Relaxed structures: Pnma TiB(210) on Pnma TiSi(001)

3 cells of TiB(210) on 5 of TiSi(001), with [1-2-1] along [120]; the film is strained by +1.7% and −1.6% in the plane and +0.1% along its normal. The learned potential PET-MAD placed the film on the substrate, for up to three pairs of terminations. DFT then relaxed up to 6 Å on each side of the interface, with the rest of the substrate held and the rest of the film rigid, and the same atoms of each slab alone.

The interface (72 B, 50 Si and 122 Ti atoms), relaxed in r2SCAN+rVV10:
244
Lattice="-7.2539 6.4998 0 -10.8808 -6.4998 0 0 0 38.4" pbc="T T F"
Si -15.416 0.216 7.239
Si -11.789 0.216 7.239
Si -8.162 0.216 7.239
Si -4.535 0.216 7.239
Si -0.908 0.216 7.239
Ti -9.977 -4.592 7.337
Ti -13.604 1.908 7.337
Ti -9.977 1.908 7.337
Ti -6.35 1.908 7.337
Ti -2.723 1.908 7.337
Si -11.79 -2.946 8.164
Si -8.163 -2.946 8.164
Si -11.79 3.554 8.164
Si -8.163 3.554 8.164
Si -4.536 3.554 8.164
Ti -13.603 -1.117 8.399
Ti -9.976 -1.117 8.399
Ti -6.349 -1.117 8.399
Ti -2.722 -1.117 8.399
Ti -6.349 5.382 8.399
Ti -11.789 -5.337 9.687
Si -13.602 -3.519 9.722
Si -9.975 -3.519 9.722
Si -6.348 -3.519 9.722
Ti -15.416 1.163 9.687
Ti -11.789 1.163 9.687
Ti -8.162 1.163 9.687
Ti -4.535 1.163 9.687
Si -9.975 2.981 9.722
Si -6.348 2.981 9.722
Ti -15.415 -2.097 10.847
Ti -11.788 -2.097 10.847
Ti -8.161 -2.097 10.847
Ti -4.534 -2.097 10.847
Si -17.229 -0.286 10.798
Si -13.602 -0.286 10.798
Si -9.975 -0.286 10.798
Si -6.348 -0.286 10.798
Si -2.721 -0.286 10.798
Ti -8.161 4.403 10.847
Ti -9.974 -4.393 12.134
Ti -13.601 2.107 12.134
Ti -9.974 2.107 12.134
Ti -6.347 2.107 12.134
Ti -2.72 2.107 12.134
Si -15.415 0.286 12.217
Si -11.787 0.286 12.217
Si -8.161 0.286 12.217
Si -4.534 0.286 12.217
Si -0.907 0.286 12.217
Si -11.787 -2.964 13.267
Si -8.161 -2.964 13.267
Ti -13.59 -1.154 13.349
Ti -9.975 -1.165 13.319
Ti -6.348 -1.149 13.34
Si -11.787 3.536 13.267
Si -8.161 3.536 13.267
Si -4.534 3.536 13.267
Ti -6.346 5.353 13.333
Ti -2.719 -1.137 13.356
Ti -11.816 -5.343 14.611
Ti -11.789 1.145 14.621
Ti -15.384 1.158 14.606
Ti -8.164 1.161 14.611
Ti -4.562 1.152 14.636
Si -9.98 -3.562 14.736
Si -6.335 -3.529 14.711
Si -9.969 2.979 14.728
Si -6.353 2.967 14.71
Si -13.616 -3.549 14.768
Si -9.98 -0.27 15.684
Si -6.364 -0.285 15.737
Si -17.173 -0.213 15.697
Ti -8.162 -2.104 15.798
Ti -4.532 -2.1 15.846
Si -13.626 -0.262 15.773
Si -2.757 -0.251 15.778
Ti -8.142 4.465 15.778
Ti -15.439 -2.146 15.868
Ti -11.795 -2.143 15.876
Si -0.894 0.331 17.143
Ti -13.416 2.106 17.125
Ti -6.404 2.051 17.11
Ti -9.982 -4.476 17.195
Si -8.214 0.317 17.222
Ti -9.994 2.124 17.176
Si -11.744 0.204 17.28
Si -4.6 0.237 17.289
Ti -2.803 2.032 17.312
Ti -9.841 -1.435 17.977
Ti -6.203 5.502 18.03
Si -8.117 -3.143 18.14
Ti -13.618 -1.364 18.062
Ti -6.489 -1.234 18.207
Si -8.029 3.605 18.171
Ti -2.577 -1.117 18.27
Si -11.737 3.665 18.319
Si -4.717 3.405 18.457
Si -11.784 -3.114 18.628
Si -15.103 0.9 18.627
B -7.042 2.629 19.698
Ti -11.838 -5.482 19.782
B -8.305 -1.724 19.775
B -16.823 0.522 19.807
B -3.162 0.462 19.839
Ti -5.4 1.023 19.785
B -11.709 2.422 19.887
B -12.903 -1.764 20.029
Ti -6.621 -3.384 20.084
Ti -10.758 -1.047 20.144
Ti -8.351 0.614 20.103
Ti -9.58 3.231 20.076
Ti -15.255 -1.164 20.151
Ti -9.616 -3.658 20.306
Ti -12.998 0.562 20.366
Ti -3.163 2.777 20.379
Ti -7.217 4.943 20.421
Ti -4.446 -1.519 20.502
B -6.766 -1.084 20.522
B -5.516 3.252 20.548
B -2.199 -0.85 20.577
B -10.637 1.289 20.604
B -11.853 -3.034 20.738
B -15.275 1.107 20.692
B -6.196 -2.139 21.935
B -1.122 -0.182 21.895
B -9.565 1.913 21.892
B -4.975 2.164 21.887
B -10.771 -2.404 21.971
B -14.666 0.032 21.981
Ti -7.306 2.629 21.997
Ti -8.517 -1.662 22.073
Ti -17.004 0.504 22.114
Ti -3.4 0.487 22.105
Ti -11.853 2.64 22.128
Ti -13.072 -1.698 22.2
Ti -6.249 0.093 22.525
Ti -11.994 -4.306 22.587
Ti -7.458 -4.242 22.593
Ti -10.795 0.027 22.56
Ti -9.596 4.39 22.552
Ti -5.057 4.398 22.567
B -9.722 -3.594 22.742
B -8.51 0.726 22.69
B -3.444 2.705 22.731
B -7.318 5.082 22.727
B -4.66 -1.613 22.769
B -13.118 0.556 22.753
B -7.477 1.422 24.041
B -8.686 -2.898 24.076
B -17.151 -0.745 24.073
B -12.554 -0.526 24.094
B -2.889 1.626 24.075
B -11.344 3.796 24.087
Ti -5.204 2.119 24.244
Ti -10.95 -2.241 24.281
Ti -6.41 -2.203 24.268
Ti -1.277 -0.076 24.253
Ti -14.876 -0.042 24.277
Ti -9.734 2.091 24.251
Ti -9.892 -4.825 24.717
Ti -13.816 -2.639 24.719
Ti -8.681 -0.488 24.7
Ti -4.142 -0.461 24.718
Ti -12.602 1.71 24.715
Ti -7.471 3.833 24.707
B -12.222 -4.333 24.894
B -7.622 -4.125 24.891
B -11.013 0 24.894
B -6.413 0.208 24.891
B -9.804 4.333 24.894
B -5.204 4.542 24.891
B -11.652 -5.412 26.23
B -6.578 -3.451 26.232
B -15.041 -1.284 26.232
B -10.443 -1.078 26.23
B -5.369 0.882 26.232
B -9.234 3.255 26.23
Ti -8.835 -2.77 26.416
Ti -17.298 -0.604 26.416
Ti -12.775 -0.587 26.412
Ti -7.627 1.563 26.416
Ti -3.103 1.58 26.412
Ti -11.566 3.746 26.412
Ti -11.706 -3.176 26.854
Ti -6.575 -1.032 26.859
Ti -2.034 -1.009 26.854
Ti -15.038 1.135 26.859
Ti -10.497 1.157 26.854
Ti -5.366 3.301 26.859
B -10.113 -4.872 27.037
B -13.98 -2.496 27.037
B -8.904 -0.539 27.037
B -4.308 -0.329 27.037
B -12.771 1.838 27.037
B -7.695 3.794 27.037
B -12.942 -1.825 28.373
B -8.346 -1.616 28.372
B -3.27 0.342 28.373
B -16.808 0.55 28.372
B -11.733 2.508 28.373
B -7.137 2.717 28.372
Ti -11.874 -5.452 28.569
Ti -6.748 -3.321 28.576
Ti -15.21 -1.155 28.576
Ti -10.665 -1.119 28.569
Ti -5.539 1.012 28.576
Ti -9.456 3.214 28.569
Ti -9.605 -3.716 28.975
Ti -4.472 -1.572 28.979
Ti -12.935 0.595 28.979
Ti -8.396 0.617 28.975
Ti -3.263 2.761 28.979
Ti -7.187 4.95 28.975
B -11.881 -3.039 29.197
B -6.803 -1.075 29.198
B -2.209 -0.872 29.197
B -15.266 1.092 29.198
B -10.672 1.294 29.197
B -5.595 3.258 29.198
B -10.831 -2.405 30.559
B -6.209 -2.124 30.553
B -1.16 -0.239 30.559
B -14.672 0.042 30.553
B -9.622 1.928 30.559
B -5 2.209 30.553
Ti -13.131 -1.678 30.674
Ti -8.583 -1.672 30.665
Ti -17.046 0.495 30.665
Ti -3.459 0.489 30.674
Ti -11.922 2.656 30.674
Ti -7.374 2.662 30.665
Ti -12.041 -4.255 31.163
Ti -7.528 -4.288 31.168
B -9.753 -3.631 31.23
B -4.645 -1.585 31.22
Ti -6.319 0.046 31.168
Ti -10.832 0.078 31.163
B -13.108 0.582 31.22
B -8.544 0.702 31.23
B -3.436 2.748 31.22
Ti -9.623 4.411 31.163
Ti -5.11 4.379 31.168
B -7.335 5.035 31.23

The strained slab of Pnma TiB(210) alone (72 B and 72 Ti atoms), relaxed in r2SCAN+rVV10:
144
Lattice="-7.2539 6.4998 0 -10.8808 -6.4998 0 0 0 25.6" pbc="T T F"
B -12.935 -1.793 7.118
B -8.364 -1.653 7.124
B -3.263 0.373 7.118
B -16.826 0.513 7.124
B -11.726 2.54 7.118
B -7.155 2.68 7.124
Ti -11.848 -5.477 7.231
Ti -6.707 -3.322 7.228
Ti -15.17 -1.155 7.228
Ti -10.639 -1.144 7.231
Ti -5.498 1.011 7.228
Ti -9.43 3.189 7.231
Ti -9.541 -3.743 7.648
Ti -8.332 0.59 7.648
Ti -7.123 4.923 7.648
Ti -4.401 -1.584 7.655
Ti -12.864 0.583 7.655
Ti -3.192 2.749 7.655
B -11.857 -3.017 7.816
B -6.801 -1.117 7.815
B -2.185 -0.851 7.816
B -15.264 1.049 7.815
B -10.648 1.316 7.816
B -5.592 3.216 7.815
B -10.791 -2.382 9.154
B -6.196 -2.171 9.15
B -1.12 -0.215 9.154
B -14.659 -0.005 9.15
B -9.582 1.951 9.154
B -4.987 2.162 9.15
Ti -13.06 -1.695 9.366
Ti -8.527 -1.687 9.36
Ti -16.99 0.48 9.36
Ti -3.388 0.472 9.366
Ti -11.851 2.638 9.366
Ti -7.318 2.646 9.36
Ti -12.012 -4.288 9.781
Ti -7.472 -4.269 9.775
Ti -10.803 0.045 9.781
Ti -6.263 0.065 9.775
Ti -9.594 4.378 9.781
Ti -5.054 4.398 9.775
B -9.725 -3.602 9.968
B -4.645 -1.629 9.968
B -13.108 0.537 9.968
B -8.516 0.731 9.968
B -3.436 2.704 9.968
B -7.307 5.065 9.968
B -8.684 -2.927 11.313
B -17.147 -0.76 11.313
B -12.55 -0.544 11.314
B -7.475 1.406 11.313
B -2.878 1.623 11.314
B -11.341 3.789 11.314
Ti -10.942 -2.251 11.503
Ti -6.402 -2.225 11.498
Ti -14.865 -0.059 11.498
Ti -1.27 -0.084 11.503
Ti -9.733 2.082 11.503
Ti -5.193 2.108 11.498
Ti -9.884 -4.842 11.963
Ti -13.806 -2.641 11.955
Ti -8.675 -0.509 11.963
Ti -4.134 -0.475 11.955
Ti -12.597 1.692 11.955
Ti -7.466 3.824 11.963
B -12.221 -4.346 12.13
B -7.621 -4.138 12.128
B -11.012 -0.013 12.13
B -6.412 0.195 12.128
B -9.803 4.321 12.13
B -5.203 4.529 12.128
B -11.651 -5.424 13.466
B -6.578 -3.464 13.469
B -15.04 -1.297 13.469
B -10.442 -1.091 13.466
B -5.369 0.869 13.469
B -9.233 3.242 13.466
Ti -12.774 -0.6 13.648
Ti -3.102 1.567 13.648
Ti -11.565 3.733 13.648
Ti -8.835 -2.783 13.652
Ti -17.298 -0.617 13.652
Ti -7.626 1.55 13.652
Ti -11.705 -3.189 14.091
Ti -6.574 -1.045 14.096
Ti -2.033 -1.022 14.091
Ti -15.037 1.122 14.096
Ti -10.496 1.145 14.091
Ti -5.365 3.289 14.096
B -10.112 -4.885 14.274
B -13.979 -2.509 14.273
B -8.903 -0.552 14.274
B -4.307 -0.342 14.273
B -12.77 1.825 14.273
B -7.695 3.781 14.274
B -12.942 -1.838 15.609
B -8.345 -1.629 15.608
B -3.27 0.329 15.609
B -16.808 0.537 15.608
B -11.733 2.495 15.609
B -7.136 2.704 15.608
Ti -11.874 -5.465 15.806
Ti -6.747 -3.334 15.813
Ti -15.21 -1.168 15.813
Ti -10.665 -1.132 15.806
Ti -5.538 0.999 15.813
Ti -9.456 3.201 15.806
Ti -9.604 -3.729 16.211
Ti -4.471 -1.585 16.215
Ti -12.934 0.582 16.215
Ti -8.395 0.604 16.211
Ti -3.263 2.748 16.215
Ti -7.186 4.937 16.211
B -11.88 -3.052 16.433
B -6.803 -1.088 16.434
B -2.208 -0.885 16.433
B -15.266 1.079 16.434
B -10.671 1.281 16.433
B -5.594 3.245 16.434
B -10.831 -2.418 17.795
B -6.208 -2.137 17.79
B -1.159 -0.252 17.795
B -14.671 0.03 17.79
B -9.622 1.915 17.795
B -4.999 2.196 17.79
Ti -13.13 -1.69 17.911
Ti -8.582 -1.685 17.901
Ti -17.045 0.482 17.901
Ti -3.458 0.476 17.911
Ti -11.921 2.643 17.911
Ti -7.373 2.649 17.901
Ti -12.04 -4.268 18.399
Ti -7.527 -4.301 18.404
Ti -6.318 0.033 18.404
Ti -10.831 0.065 18.399
Ti -9.622 4.399 18.399
Ti -5.109 4.366 18.404
B -9.752 -3.644 18.467
B -4.644 -1.598 18.456
B -13.107 0.569 18.456
B -8.543 0.689 18.467
B -3.435 2.736 18.456
B -7.334 5.022 18.467
